Relaxed surfaces of NiCo2Ir3 (P-62m)

Miller indices refer to the conventional cell with roughly a = 4.5 Å, c = 4.2 Å. A slab's termination, or an adsorbate's site, needn't be the most stable one. Unless it was free, the lattice is the bulk crystal's, which may come from another functional.

A (0001) slab (6 Co, 9 Ir and 3 Ni atoms, net moment 21.3 μB), relaxed in r2SCAN with the first 6 atoms held:
18
Lattice="4.6209 0 0 -2.3105 4.0018 0 0 0 24.7496" pbc="T T F"
Ir 3.082 0 11.332
Ir 0.77 1.333 11.332
Ir -1.541 2.669 11.332
Ni 0 0 13.418
Co 2.31 1.334 13.418
Co 0 2.668 13.418
Ir 3.079 0 7.203
Ir 0.771 1.335 7.203
Ir -1.54 2.667 7.203
Ni 0 0 9.227
Co 2.31 1.334 9.235
Co 0 2.668 9.235
Ir 3.085 0 15.499
Ir 0.768 1.331 15.499
Ir -1.542 2.671 15.499
Co 2.31 1.334 17.521
Co 0 2.668 17.521
Ni 0 0 17.553

A (11-20) slab (10 Co, 15 Ir and 5 Ni atoms, net moment 34.6 μB), relaxed in r2SCAN with the first 12 atoms held:
30
Lattice="4.1719 0 0 0 8.0037 0 0 0 24.333" pbc="T T F"
Ir 2.086 0 10.242
Ir 2.086 2.669 10.24
Ir 2.086 5.335 10.24
Ni 0 0 11.781
Co 0 2.668 11.781
Co 0 5.336 11.781
Ir 2.086 1.333 12.551
Ir 2.086 4.002 12.552
Ir 2.086 6.671 12.551
Co 0 1.334 14.091
Ni 0 4.002 14.091
Co 0 6.67 14.091
Ni 0 0 7.439
Co 0 2.627 7.449
Co 0 5.377 7.449
Ir 2.086 1.326 7.929
Ir 2.086 4.002 7.925
Ir 2.086 6.678 7.929
Co 0 1.333 9.545
Ni 0 4.002 9.534
Co 0 6.671 9.545
Ir 2.086 0 14.873
Ir 2.086 2.674 14.861
Ir 2.086 5.33 14.861
Co 0 2.643 16.381
Co 0 5.361 16.381
Ni 0 0 16.483
Ir 2.086 1.342 17.114
Ir 2.086 4.002 17.134
Ir 2.086 6.661 17.114

A (11-21) slab (12 Co, 18 Ir and 6 Ni atoms, net moment 41.1 μB), relaxed in r2SCAN with the first 12 atoms held:
36
Lattice="6.2255 0 0 1.0807 6.131 0 0 0 24.7632" pbc="T T F"
Ir 6.481 1.954 11.202
Ir 4.765 3.998 11.204
Ir 3.05 6.043 11.202
Co 4.511 0.302 11.54
Ni 2.796 2.346 11.54
Co 1.081 4.39 11.54
Ir 0.254 0.213 13.225
Ir 4.765 2.258 13.224
Ir 3.051 4.3 13.224
Co 2.796 0.605 13.561
Co 1.081 2.648 13.561
Ni 5.591 4.692 13.561
Ir 3.7 1.348 7.204
Ir 1.97 3.41 7.204
Ir 6.481 5.438 7.217
Co 6.166 1.662 7.609
Ni 4.419 3.708 7.601
Co 2.707 5.784 7.609
Ir 1.965 1.649 9.173
Ir 6.465 3.677 9.159
Ir 4.744 5.728 9.159
Co 4.491 2.013 9.534
Co 2.762 4.074 9.534
Ni 7.281 6.11 9.552
Ir 3.036 2.547 15.238
Ir 4.762 0.504 15.255
Ir 1.323 4.602 15.255
Ni 1.081 0.907 15.584
Co 5.607 2.982 15.574
Co 3.91 5.004 15.574
Ir 3.072 0.85 17.263
Ir 1.371 2.878 17.263
Ir 5.866 4.923 17.27
Co 5.607 1.357 17.464
Ni 3.916 3.286 17.466
Co 2.31 5.287 17.464

A (21-30) slab (14 Co, 21 Ir and 7 Ni atoms, net moment 47.5 μB), relaxed in r2SCAN with the first 16 atoms held:
42
Lattice="4.1719 0 0 0 12.2258 0 0 0 24.9072" pbc="T T F"
Ir 2.086 0.582 10.69
Ni 0 8.733 10.689
Co 0 6.113 11.193
Ir 2.086 10.187 11.193
Co 0 3.493 11.698
Ir 2.086 7.569 11.697
Ni 0 0.873 12.202
Ir 2.086 4.949 12.203
Ir 2.086 2.328 12.706
Co 0 10.479 12.706
Co 0 7.859 13.21
Ir 2.086 11.935 13.21
Ni 0 5.24 13.714
Ir 2.086 9.315 13.715
Co 0 2.62 14.219
Ir 2.086 6.694 14.218
Co 0 2.674 7.48
Ir 2.086 4.019 7.726
Ni 0 0.065 7.954
Ir 2.086 1.437 8.168
Co 0 9.72 8.415
Ir 2.086 11.076 8.671
Co 0 7.027 8.859
Ni 0 4.468 9.22
Ir 2.086 8.459 9.163
Ir 2.086 5.838 9.617
Co 0 1.768 9.769
Ir 2.086 3.216 10.154
Co 0 11.356 10.262
Ir 2.086 4.088 14.694
Co 0 12.217 14.667
Ir 2.086 1.464 15.231
Ni 0 9.609 15.288
Co 0 7.017 15.713
Ir 2.086 11.003 15.756
Co 0 4.376 16.195
Ir 2.086 8.397 16.184
Ir 2.086 5.816 16.697
Ni 0 1.879 16.785
Co 0 11.592 17.058
Ir 2.086 3.225 17.169
Ir 2.086 0.651 17.632

A (0001) slab (24 Co, 36 Ir and 12 Ni atoms, net moment 84.9 μB), relaxed in r2SCAN:
72
Lattice="4.6209 0 0 0 16.0073 0 0 0 26.8356" pbc="T T F"
Co 2.304 9.595 7.239
Co 2.38 14.566 7.245
Ni 0.021 15.678 7.211
Co 4.603 10.857 7.261
Ni 2.307 12.04 7.251
Co 4.601 13.285 7.268
Ir 3.081 0.062 9.175
Ir 0.768 1.369 9.207
Ir 3.083 7.963 9.189
Ir 0.745 9.282 9.17
Ir 3.076 2.683 9.283
Ir 0.767 4.002 9.296
Ir 3.074 5.341 9.302
Ir 0.757 6.649 9.277
Ir 3.099 10.663 9.311
Ir 0.793 11.999 9.327
Ir 3.09 13.337 9.323
Ir 0.795 14.682 9.284
Ni 4.601 0.031 11.294
Co 2.291 1.326 11.297
Co 4.61 2.665 11.314
Ni 2.302 3.998 11.311
Co 4.617 5.338 11.323
Co 2.285 6.697 11.309
Ni 4.597 7.994 11.303
Co 2.273 9.303 11.301
Co 0.028 10.635 11.338
Co 2.333 14.717 11.335
Ni 2.339 12.003 11.372
Co 0.02 13.352 11.359
Ir 3.085 0.008 13.42
Ir 0.766 1.323 13.404
Ir 3.076 2.662 13.411
Ir 0.771 3.997 13.406
Ir 3.074 5.341 13.395
Ir 0.766 6.684 13.418
Ir 3.085 8.011 13.416
Ir 0.766 9.327 13.431
Ir 3.076 10.666 13.425
Ir 0.771 12.001 13.429
Ir 3.074 13.345 13.44
Ir 0.766 14.688 13.417
Co 2.273 1.299 15.535
Co 0.028 2.631 15.498
Ni 2.339 3.999 15.464
Co 0.02 5.348 15.476
Co 2.333 6.713 15.501
Ni 4.601 8.035 15.542
Co 2.291 9.33 15.539
Co 4.61 10.668 15.522
Ni 2.302 12.002 15.524
Co 4.617 13.342 15.513
Co 2.285 14.7 15.526
Ni 4.597 15.998 15.533
Ir 3.099 2.659 17.524
Ir 0.793 3.995 17.508
Ir 3.09 5.334 17.512
Ir 0.767 12.006 17.539
Ir 3.074 13.345 17.533
Ir 0.795 6.678 17.552
Ir 0.768 9.373 17.628
Ir 3.076 10.686 17.553
Ir 0.757 14.653 17.559
Ir 3.083 15.966 17.646
Ir 0.745 1.278 17.666
Ir 3.081 8.066 17.66
Co 2.304 1.592 19.596
Co 4.603 2.853 19.575
Ni 2.307 4.037 19.585
Co 4.601 5.281 19.568
Co 2.38 6.562 19.59
Ni 0.021 7.675 19.624
